Relaxed crystal structures

Ba6Ta5O18 (R-3m), relaxed in r2SCAN:
{"group": "R-3m", "cell": {"a": 5.799, "c": 42.613}, "sites": [["Ta", "3a", 0, 0, 0], ["Ta", "6c", 0, 0, 0.277], ["Ta", "6c", 0, 0, 0.448], ["Ba", "6c", 0, 0, 0.3618], ["Ba", "6c", 0, 0, 0.0869], ["Ba", "6c", 0, 0, 0.1855], ["O", "18h", 0.833, 0.167, 0.0269], ["O", "18h", 0.5014, 0.4986, 0.0805], ["O", "18h", 0.17, 0.83, 0.1349]]}

Ba4W3O12 (R-3m), relaxed in r2SCAN:
{"group": "R-3m", "cell": {"a": 5.732, "c": 27.994}, "sites": [["W", "3a", 0, 0, 0], ["W", "6c", 0, 0, 0.4195], ["Ba", "6c", 0, 0, 0.2893], ["Ba", "6c", 0, 0, 0.135], ["O", "18h", 0.1666, 0.8334, 0.0404], ["O", "18h", 0.4924, 0.5076, 0.1193]]}

Ba7Nb6O21 (R-3m), relaxed in r2SCAN:
{"group": "R-3m", "cell": {"a": 5.805, "c": 49.667}, "sites": [["Nb", "6c", 0, 0, 0.3097], ["Nb", "6c", 0, 0, 0.0723], ["Nb", "6c", 0, 0, 0.4562], ["Ba", "3a", 0, 0, 0], ["Ba", "6c", 0, 0, 0.3819], ["Ba", "6c", 0, 0, 0.2355], ["Ba", "6c", 0, 0, 0.1498], ["O", "9e", 0.5, 0, 0], ["O", "18h", 0.8342, 0.1658, 0.0468], ["O", "18h", 0.1647, 0.8353, 0.0931], ["O", "18h", 0.4969, 0.5031, 0.1398]]}

Sr6Ta5O18 (R-3), relaxed in r2SCAN:
{"group": "R-3", "cell": {"a": 5.672, "c": 41.53}, "sites": [["Ta", "3a", 0, 0, 0], ["Ta", "6c", 0, 0, 0.2768], ["Ta", "6c", 0, 0, 0.4486], ["Sr", "6c", 0, 0, 0.3628], ["Sr", "6c", 0, 0, 0.0899], ["Sr", "6c", 0, 0, 0.1823], ["O", "18f", 0.8671, 0.2043, 0.0269], ["O", "18f", 0.4535, 0.4588, 0.0806], ["O", "18f", 0.2327, 0.8972, 0.1355]]}

Ba5W4O15 (P-3m1), relaxed in r2SCAN:
{"group": "P-3m1", "cell": {"a": 5.726, "c": 11.649}, "sites": [["Ba", "1a", 0, 0, 0], ["Ba", "2d", "1/3", "2/3", 0.7915], ["Ba", "2d", "1/3", "2/3", 0.4229], ["W", "2d", "1/3", "2/3", 0.0955], ["W", "2c", 0, 0, 0.3056], ["O", "3e", 0.5, 0, 0], ["O", "6i", 0.1661, 0.8339, 0.196], ["O", "6i", 0.159, 0.841, 0.6139]]}

Ba5Mo4O15 (P-3m1), relaxed in r2SCAN:
{"group": "P-3m1", "cell": {"a": 5.734, "c": 11.628}, "sites": [["Ba", "1a", 0, 0, 0], ["Ba", "2d", "1/3", "2/3", 0.7945], ["Ba", "2d", "1/3", "2/3", 0.4177], ["Mo", "2d", "1/3", "2/3", 0.0984], ["Mo", "2c", 0, 0, 0.3101], ["O", "3e", 0.5, 0, 0], ["O", "6i", 0.1658, 0.8342, 0.1988], ["O", "6i", 0.1585, 0.8415, 0.6119]]}

Ba5W4O15 (P63/mmc), relaxed in r2SCAN:
{"group": "P6_3/mmc", "cell": {"a": 5.803, "c": 23.22}, "sites": [["Ba", "2b", 0, 0, 0.25], ["Ba", "4f", "1/3", "2/3", 0.0375], ["Ba", "4f", "1/3", "2/3", 0.6518], ["W", "4f", "1/3", "2/3", 0.1966], ["W", "4e", 0, 0, 0.0949], ["O", "6h", 0.4947, 0.5053, 0.25], ["O", "12k", 0.1643, 0.8357, 0.1507], ["O", "12k", 0.8414, 0.1586, 0.0563]]}

Ba9W7O27 (R-3m), relaxed in r2SCAN:
{"group": "R-3m", "cell": {"a": 5.734, "c": 62.882}, "sites": [["W", "3a", 0, 0, 0], ["W", "6c", 0, 0, 0.3699], ["W", "6c", 0, 0, 0.2579], ["W", "6c", 0, 0, 0.1869], ["Ba", "3b", 0, 0, 0.5], ["Ba", "6c", 0, 0, 0.3143], ["Ba", "6c", 0, 0, 0.0571], ["Ba", "6c", 0, 0, 0.4301], ["Ba", "6c", 0, 0, 0.1261], ["O", "9d", 0.5, 0, 0.5], ["O", "18h", 0.1654, 0.8346, 0.0182], ["O", "18h", 0.5014, 0.4986, 0.055], ["O", "18h", 0.8256, 0.1744, 0.0902], ["O", "18h", 0.508, 0.492, 0.132]]}

Ba13W10O39 (R-3m), relaxed in r2SCAN:
{"group": "R-3m", "cell": {"a": 5.729, "c": 90.78}, "sites": [["W", "6c", 0, 0, 0.3474], ["W", "6c", 0, 0, 0.3967], ["W", "6c", 0, 0, 0.0903], ["W", "6c", 0, 0, 0.2185], ["W", "6c", 0, 0, 0.4751], ["Ba", "3a", 0, 0, 0], ["Ba", "6c", 0, 0, 0.3052], ["Ba", "6c", 0, 0, 0.0485], ["Ba", "6c", 0, 0, 0.2576], ["Ba", "6c", 0, 0, 0.4359], ["Ba", "6c", 0, 0, 0.1293], ["Ba", "6c", 0, 0, 0.1766], ["O", "9e", 0.5, 0, 0], ["O", "18h", 0.1746, 0.8254, 0.024], ["O", "18h", 0.4922, 0.5078, 0.053], ["O", "18h", 0.1671, 0.8329, 0.0774], ["O", "18h", 0.8333, 0.1667, 0.1025], ["O", "18h", 0.4995, 0.5005, 0.1277], ["O", "18h", 0.1744, 0.8256, 0.1521]]}
